Relaxed point defects in HoSeCl (Pmmn)

Each is one defect in a periodic cell, named by the atoms that it adds and removes. Nearby atoms may have rearranged, and its site needn't be the most stable one. Unless it was free, the lattice is the bulk crystal's, which may come from another functional.

Ca in place of one Ho atom (CaCl32Ho31Se32, charge -1), relaxed in r2SCAN+rVV10:
96
Lattice="0 0 15.0555 -7.9999 11.1426 7.5277 -7.9999 -11.1426 7.5277" pbc="T T T"
Cl -1.161 1.396 3.012
Cl -3.005 -1.415 4.644
Ho -4.998 -1.397 6.37
Ho -1.003 -1.39 6.358
Ho -4.999 4.186 6.372
Se -4.991 -4.174 6.671
Se -4.992 1.394 6.675
Se -7.001 -6.922 8.397
Se -7.001 -1.39 8.391
Se -2.994 -1.392 8.397
Se -7 4.174 8.392
Se -7 9.704 8.398
Ho -7.001 -4.193 8.693
Ho -3.004 -4.183 8.7
Ho -6.999 1.391 8.694
Ho -3.001 1.391 8.71
Ho -7 6.976 8.694
Ca -7 -9.752 8.904
Cl -4.998 -4.15 10.424
Cl -9.005 -4.149 10.423
Cl -8.995 1.393 10.426
Cl -5.005 1.395 10.427
Cl -1.005 1.391 10.439
Cl -9.003 6.938 10.425
Cl -4.996 6.938 10.424
Cl -6.999 -6.972 12.166
Cl -11.007 -6.944 12.173
Cl -11.008 -1.414 12.188
Cl -7.001 -1.403 12.177
Cl -2.991 -1.415 12.188
Cl -11.009 4.198 12.187
Cl -7 4.187 12.175
Ho -9.002 -6.965 13.884
Ho -13.017 -1.357 13.932
Ho -9.008 -1.385 13.894
Ho -4.992 -1.384 13.893
Ho -0.983 -1.357 13.932
Ho -13.018 4.145 13.931
Ho -9.008 4.173 13.892
Ho -4.992 4.173 13.892
Se -8.995 -9.749 14.22
Se -12.991 -4.181 14.2
Se -8.996 -4.181 14.202
Se -5.004 -4.18 14.203
Se -12.971 1.394 14.233
Se -8.993 1.394 14.203
Se -5.007 1.394 14.204
Se -1.029 1.394 14.233
Se -8.997 6.968 14.202
Se -5.005 6.968 14.202
Se -10.994 -6.967 15.925
Se -7.001 -6.968 15.917
Se -10.986 -1.398 15.933
Se -7 -1.398 15.918
Se -3.015 -1.399 15.933
Se -10.986 4.182 15.932
Se -7 4.181 15.917
Se -3.015 4.182 15.931
Se -7 9.751 15.917
Ho -11.003 -4.176 16.228
Ho -7 -4.179 16.231
Ho -2.997 -4.176 16.229
Ho -7.001 1.392 16.231
Ho -7.001 6.962 16.231
Ho -7 -9.751 16.252
Ho -11.018 1.392 16.253
Ho -2.982 1.392 16.253
Cl -8.999 -4.19 17.952
Cl -5.002 -4.189 17.952
Cl -8.978 1.392 17.958
Cl -5.023 1.397 17.958
Cl -8.999 6.978 17.951
Cl -12.839 1.394 18.068
Cl -7 -6.964 19.713
Cl -10.993 -6.946 19.714
Cl -15 -1.386 19.695
Cl -10.995 -1.417 19.7
Cl -7.001 -1.395 19.705
Cl -10.994 4.199 19.701
Cl -7 4.179 19.706
Cl -7.001 9.749 19.715
Ho -12.998 -1.389 21.413
Ho -9.002 -1.397 21.426
Ho -12.998 4.178 21.413
Ho -9.001 4.186 21.427
Ho -8.983 -6.997 21.458
Se -9.011 -4.173 21.727
Se -13.005 1.394 21.747
Se -9.009 1.394 21.731
Se -9.009 6.962 21.727
Se -11.006 -1.392 23.453
Se -11.006 4.175 23.453
Ho -10.999 -4.183 23.756
Ho -11 1.391 23.766
Cl -13.004 -4.165 25.48
Cl -12.995 1.394 25.495

Ca in place of one Ho atom (CaCl32Ho31Se32, charge +1), relaxed in r2SCAN+rVV10:
96
Lattice="0 0 15.0555 -7.9999 11.1426 7.5277 -7.9999 -11.1426 7.5277" pbc="T T T"
Cl -1.247 1.393 3.076
Cl -3.028 -1.412 4.636
Cl -3.028 4.196 4.638
Ho -5.075 -6.871 6.348
Ho -1.01 -1.392 6.342
Ho -5.009 -1.378 6.384
Ho -5.008 4.164 6.385
Se -5.003 -4.153 6.698
Se -4.999 1.392 6.702
Se -1.016 1.394 6.683
Se -5.002 6.937 6.697
Se -7 -6.913 8.398
Se -7 -1.383 8.411
Se -2.987 -1.405 8.398
Se -7 4.167 8.413
Se -7 9.698 8.396
Ho -7 1.391 8.742
Ho -2.995 1.392 8.728
Ho -7 -4.173 8.759
Ho -7 6.957 8.758
Ca -7.002 -9.752 9.211
Cl -9.02 -4.161 10.458
Cl -4.979 -4.16 10.458
Cl -9.007 1.39 10.454
Cl -4.991 1.393 10.454
Cl -9.018 6.951 10.459
Cl -6.999 -6.996 12.144
Cl -6.999 -1.355 12.152
Cl -11.062 -1.296 12.171
Cl -2.939 -1.295 12.172
Cl -11.062 4.082 12.171
Cl -6.999 4.136 12.151
Cl -2.937 4.077 12.172
Ho -9.024 -1.4 13.848
Ho -4.976 -1.399 13.85
Ho -9.023 4.188 13.847
Ho -4.976 4.187 13.848
Ho -9.011 -6.962 13.871
Ho -13.074 -1.486 13.876
Se -13.787 1.392 13.969
Se -9.019 -4.163 14.2
Se -4.981 -4.163 14.202
Se -9.101 1.393 14.21
Se -4.901 1.393 14.213
Se -9.018 6.95 14.199
Se -10.988 -6.951 15.929
Se -7 -6.954 15.891
Se -7.001 -1.38 15.872
Se -11.064 -1.322 15.868
Se -2.936 -1.321 15.868
Se -11.062 4.108 15.867
Se -7 4.167 15.87
Se -6.999 9.741 15.89
Ho -7.003 1.393 16.102
Ho -7 -9.75 16.213
Ho -7.001 -4.176 16.216
Ho -11.001 6.951 16.249
Ho -6.999 6.961 16.215
Ho -11.002 -4.167 16.25
Ho -2.999 -4.167 16.252
Ho -10.831 1.392 16.463
Ho -3.176 1.392 16.469
Cl -8.996 -4.106 17.947
Cl -5.006 -4.107 17.947
Cl -8.995 6.895 17.945
Cl -5.004 6.896 17.945
Cl -8.98 -9.753 17.954
Cl -12.981 -4.195 17.986
Cl -8.844 1.394 18.027
Cl -5.164 1.394 18.03
Cl -12.756 1.395 18.13
Cl -7.001 -6.749 19.623
Cl -6.999 9.53 19.622
Cl -14.999 -1.356 19.67
Cl -10.972 -1.414 19.692
Cl -7 -1.402 19.711
Cl -10.971 4.199 19.693
Cl -6.999 4.188 19.712
Ho -8.925 -6.872 21.404
Ho -12.988 -1.392 21.397
Ho -8.991 -1.378 21.439
Ho -12.988 4.181 21.399
Ho -8.99 4.165 21.44
Ho -8.925 9.657 21.403
Se -8.206 -9.751 21.495
Se -12.981 -4.193 21.727
Se -12.983 1.393 21.738
Se -8.997 -4.154 21.752
Se -8.999 1.393 21.756
Se -8.999 6.939 21.754
Se -10.937 -7.036 23.396
Se -11.012 -1.405 23.454
Se -11.011 4.191 23.456
Ho -10.998 -4.192 23.776
Ho -11.004 1.392 23.783
Cl -13.018 1.395 25.481
